Relaxed structures from a DFT study of these cases:
- methanethiol adsorbed on methylated amorphous SiO2 (a model of SiOCH), with 2.8 Si-CH3 and 1.4 OH per nm²
- the reaction MeSH → SMe* + H* (by S-H scission, opening one of the surface's Si-O bonds; MeSH = methanethiol) on methylated amorphous SiO2 (a model of SiOCH), with 2.8 Si-CH3 and 1.4 OH per nm²
- the reaction OH* + MeSH → SMe* + H2O (MeSH = methanethiol) on methylated amorphous SiO2 (a model of SiOCH), with 2.8 Si-CH3 and 1.4 OH per nm²

They can include metastable forms and reference structures, such as a clean host or a free molecule. Learned potentials proposed many of the starting structures, and made any amorphous part.

A slab (C4H20O56Si29), relaxed in r2SCAN+rVV10 with the first 34 atoms held:
109
Lattice="12.0481 0 0 -0.1842 12.0409 0 0 0 30" pbc="T T F"
H 6.495 8.504 6
H 1.397 2.37 6.221
H 5.891 4.253 6.189
H 11.44 11.547 6.235
O 0.269 11.591 6.618
O 0.771 2.226 6.933
O 8.161 3.645 7.092
H 10.633 4.226 7.212
Si 6.606 3.958 7.436
Si 6.571 8.685 7.449
Si 0.771 0.764 7.654
O 7.192 10.182 7.744
H 2.94 4.14 7.884
Si 9.444 3.98 8.027
O 5.941 2.668 8.148
O 7.549 7.546 8.092
O 5.076 8.57 8.086
O 2.237 0.405 8.21
O 6.488 5.182 8.481
O 9.145 0.083 8.704
O 11.695 0.874 8.784
O 9.067 5.368 8.81
O 3.884 10.753 8.875
O 9.703 2.679 8.951
Si 7.654 6.183 8.968
Si 7.948 10.878 9.001
Si 3.326 0.06 9.346
Si 10.2 1.178 9.301
Si 4.285 9.267 9.312
O 8.806 9.659 9.647
O 2.968 8.441 9.835
O 6.863 11.426 10.101
O 5.329 9.28 10.562
O 2.308 11.819 10.685
Si 3.014 4.297 9.331
O 3.009 5.892 9.471
O 4.473 1.164 9.663
Si 5.367 2.515 9.67
O 4.383 3.745 9.99
O 1.801 3.596 10.151
O 7.306 6.465 10.516
Si 2.849 7.024 10.581
O 6.538 2.629 10.808
O 10.324 1.085 10.904
Si 9.202 9.482 11.212
O 1.409 6.794 11.294
O 11.728 3.256 11.549
O 10.682 10.029 11.474
O 4.136 7.032 11.582
Si 1.299 3.314 11.668
O 9.018 7.969 11.72
Si 7.092 11.467 11.715
Si 10.468 2.327 11.933
O 9.043 3.152 11.877
Si 4.968 8.402 11.918
Si 7.577 2.414 12.038
Si 7.674 7.093 11.952
Si 2.008 0.295 12.132
O 7.93 0.848 12.063
O 8.181 10.356 12.097
O 1.969 1.928 12.215
O 0.318 11.831 12.335
O 6.409 7.968 12.517
O 1.689 4.574 12.643
O 5.864 11.262 12.743
Si 1.161 6.12 12.756
Si 11.44 10.599 12.778
O 3.973 9.248 12.866
O 8 5.965 13.035
O 0.282 9.348 13.277
O 2.737 11.619 13.263
O 10.765 1.802 13.419
O 11.702 6.124 13.361
O 7.067 2.761 13.538
H 9.213 3.892 13.739
O 1.937 7.167 13.746
O 10.421 11.226 13.893
Si 3.355 10.28 13.956
Si 1.138 8.475 14.344
Si 5.965 11.245 14.41
Si 10.314 0.687 14.502
O 9.169 4.28 14.623
Si 8.501 5.773 14.575
H 7.065 9.115 14.697
H 8.277 10.386 14.731
O 8.773 1.018 14.829
O 6.224 0.727 14.926
Si 7.374 1.868 14.908
Si 11.301 6.482 14.939
O 2.258 9.506 14.88
O 4.531 10.712 14.949
O 9.71 6.809 14.956
C 7.271 10.126 15.05
H 6.233 5.461 15.438
O 0.058 7.86 15.379
C 7.101 6.053 15.729
H 6.815 7.106 15.695
H 11.428 4.172 15.779
O 11.15 0.866 15.876
H 11.876 0.266 16.052
H 0.879 5.073 16.074
C 11.836 5.137 16.072
H 7.234 10.125 16.142
C 7.234 2.771 16.496
H 6.317 3.358 16.542
H 8.085 3.415 16.694
H 7.359 5.814 16.761
H 11.52 5.351 17.095
H 7.178 2.013 17.281

A slab (C5H22O55SSi29), relaxed in r2SCAN+rVV10 with the first 34 atoms held:
112
Lattice="12.0481 0 0 -0.1842 12.0409 0 0 0 30" pbc="T T F"
H 6.495 8.504 6
H 1.397 2.37 6.221
H 5.891 4.253 6.189
H 11.44 11.547 6.235
O 0.269 11.591 6.618
O 0.771 2.226 6.933
O 8.161 3.645 7.092
H 10.633 4.226 7.212
Si 6.606 3.958 7.436
Si 6.571 8.685 7.449
Si 0.771 0.764 7.654
O 7.192 10.182 7.744
H 2.94 4.14 7.884
Si 9.444 3.98 8.027
O 5.941 2.668 8.148
O 7.549 7.546 8.092
O 5.076 8.57 8.086
O 2.237 0.405 8.21
O 6.488 5.182 8.481
O 9.145 0.083 8.704
O 11.695 0.874 8.784
O 9.067 5.368 8.81
O 3.884 10.753 8.875
O 9.703 2.679 8.951
Si 7.654 6.183 8.968
Si 7.948 10.878 9.001
Si 3.326 0.06 9.346
Si 10.2 1.178 9.301
Si 4.285 9.267 9.312
O 8.806 9.659 9.647
O 2.968 8.441 9.835
O 6.863 11.426 10.101
O 5.329 9.28 10.562
O 2.308 11.819 10.685
Si 3.01 4.296 9.332
O 3.004 5.891 9.469
O 4.473 1.164 9.663
Si 5.365 2.517 9.667
O 4.379 3.745 9.99
O 1.798 3.592 10.152
O 7.308 6.465 10.516
Si 2.848 7.023 10.58
O 6.543 2.638 10.796
O 10.319 1.082 10.904
Si 9.202 9.487 11.214
O 1.407 6.794 11.293
O 10.681 10.032 11.486
O 11.729 3.244 11.556
O 4.138 7.03 11.578
Si 1.3 3.31 11.671
O 9.019 7.974 11.721
Si 7.089 11.47 11.715
Si 10.468 2.317 11.941
O 9.045 3.149 11.886
Si 4.971 8.398 11.916
Si 7.572 2.423 12.033
Si 7.677 7.093 11.952
Si 2.009 0.292 12.133
O 7.916 0.855 12.064
O 8.181 10.362 12.097
O 1.976 1.926 12.219
O 0.316 11.837 12.338
O 6.411 7.966 12.518
O 1.688 4.572 12.642
O 5.859 11.261 12.741
Si 1.157 6.118 12.754
Si 11.437 10.608 12.789
O 3.976 9.244 12.864
O 8.008 5.964 13.033
O 0.285 9.362 13.29
O 2.734 11.609 13.263
O 10.764 1.79 13.427
O 11.698 6.125 13.36
O 7.039 2.786 13.52
H 9.218 3.891 13.743
O 1.933 7.165 13.741
O 10.411 11.238 13.9
Si 3.359 10.271 13.956
Si 1.14 8.473 14.346
Si 5.957 11.262 14.408
Si 10.283 0.69 14.523
O 9.16 4.275 14.629
Si 8.501 5.772 14.576
H 7.057 9.142 14.742
H 8.276 10.407 14.719
O 8.734 1.046 14.798
O 6.187 0.752 14.907
Si 7.335 1.895 14.892
Si 11.303 6.479 14.941
O 2.275 9.486 14.883
O 4.531 10.711 14.949
O 9.712 6.805 14.957
C 7.274 10.163 15.06
H 1.251 0.075 15.34
H 6.229 5.467 15.433
O 0.06 7.858 15.381
C 7.097 6.06 15.723
H 6.812 7.113 15.682
H 11.423 4.17 15.793
H 0.885 5.059 16.059
C 11.842 5.136 16.072
H 0.094 10.793 16.054
H 7.256 10.194 16.152
C 0.438 11.817 16.177
S 11.244 0.894 16.381
C 7.198 2.786 16.487
H 6.273 3.359 16.549
H 8.041 3.44 16.685
H 7.351 5.827 16.758
H 11.545 5.359 17.099
H 1.02 11.888 17.093
H 7.161 2.019 17.265

A slab (C5H22O55SSi29), relaxed in r2SCAN+rVV10 with the first 34 atoms held:
112
Lattice="12.0481 0 0 -0.1842 12.0409 0 0 0 30" pbc="T T F"
H 6.495 8.504 6
H 1.397 2.37 6.221
H 5.891 4.253 6.189
H 11.44 11.547 6.236
O 0.269 11.59 6.618
O 0.771 2.226 6.933
O 8.161 3.645 7.092
H 10.634 4.226 7.212
Si 6.606 3.958 7.436
Si 6.571 8.685 7.449
Si 0.771 0.764 7.654
O 7.192 10.182 7.744
H 2.94 4.14 7.884
Si 9.444 3.98 8.027
O 5.941 2.668 8.148
O 7.549 7.546 8.092
O 5.076 8.57 8.086
O 2.237 0.405 8.21
O 6.488 5.182 8.481
O 9.145 0.083 8.704
O 11.695 0.874 8.784
O 9.067 5.368 8.81
O 3.884 10.753 8.875
O 9.703 2.679 8.951
Si 7.654 6.183 8.968
Si 7.948 10.878 9.001
Si 3.326 0.06 9.347
Si 10.2 1.178 9.301
Si 4.285 9.267 9.312
O 8.806 9.659 9.647
O 2.968 8.441 9.835
O 6.863 11.426 10.101
O 5.329 9.28 10.562
O 2.308 11.819 10.685
Si 3.013 4.296 9.331
O 3.008 5.891 9.468
O 4.473 1.164 9.664
Si 5.366 2.516 9.669
O 4.382 3.745 9.99
O 1.801 3.593 10.153
O 7.308 6.465 10.516
Si 2.849 7.023 10.58
O 6.54 2.633 10.802
O 10.323 1.084 10.904
Si 9.201 9.485 11.214
O 1.408 6.79 11.291
O 10.676 10.037 11.486
O 11.731 3.249 11.554
O 4.137 7.03 11.579
Si 1.302 3.312 11.67
O 9.02 7.971 11.721
Si 7.089 11.469 11.715
Si 10.468 2.324 11.935
O 9.044 3.151 11.879
Si 4.97 8.398 11.917
Si 7.575 2.417 12.034
Si 7.676 7.092 11.953
Si 2.009 0.292 12.132
O 7.926 0.851 12.061
O 8.175 10.356 12.098
O 1.974 1.927 12.223
O 0.317 11.837 12.335
O 6.41 7.966 12.517
O 1.691 4.573 12.645
O 5.859 11.267 12.744
Si 1.158 6.12 12.755
Si 11.434 10.612 12.79
O 3.976 9.242 12.867
O 8.002 5.963 13.035
O 0.274 9.361 13.291
O 2.74 11.611 13.258
O 10.759 1.801 13.425
O 11.7 6.12 13.359
O 7.053 2.771 13.528
H 9.213 3.891 13.742
O 1.931 7.173 13.739
O 10.416 11.25 13.9
Si 3.355 10.273 13.956
Si 1.131 8.475 14.348
Si 5.955 11.259 14.411
Si 10.285 0.702 14.523
O 9.155 4.273 14.628
Si 8.499 5.771 14.577
H 7.038 9.133 14.748
H 8.269 10.386 14.711
O 8.73 1.005 14.817
O 6.183 0.748 14.918
Si 7.342 1.879 14.901
Si 11.301 6.474 14.941
O 2.262 9.497 14.881
H 1.24 1.362 15.037
O 9.711 6.803 14.955
O 4.526 10.71 14.951
C 7.268 10.153 15.06
H 6.219 5.497 15.431
O 0.06 7.85 15.382
H 0.894 11.681 15.499
C 7.102 6.061 15.732
H 6.844 7.122 15.722
C 0.946 0.67 15.824
H 11.413 4.163 15.79
H 0.88 5.05 16.056
C 11.837 5.127 16.069
H 7.258 10.188 16.152
S 11.274 0.974 16.353
C 7.221 2.779 16.491
H 6.329 3.404 16.535
H 1.573 0.84 16.697
H 8.097 3.388 16.696
H 7.357 5.795 16.758
H 11.541 5.35 17.096
H 7.129 2.021 17.273
